Relaxed crystal structures

BeMn2S4 (Fd-3m), relaxed in r2SCAN:
{"group": "Fd-3m", "origin": 2, "cell": {"a": 9.808}, "sites": [["Be", "8a", 0.125, 0.125, 0.125], ["Mn", "16d", 0.5, 0.5, 0.5], ["S", "32e", 0.2511, 0.2511, 0.2511]]}
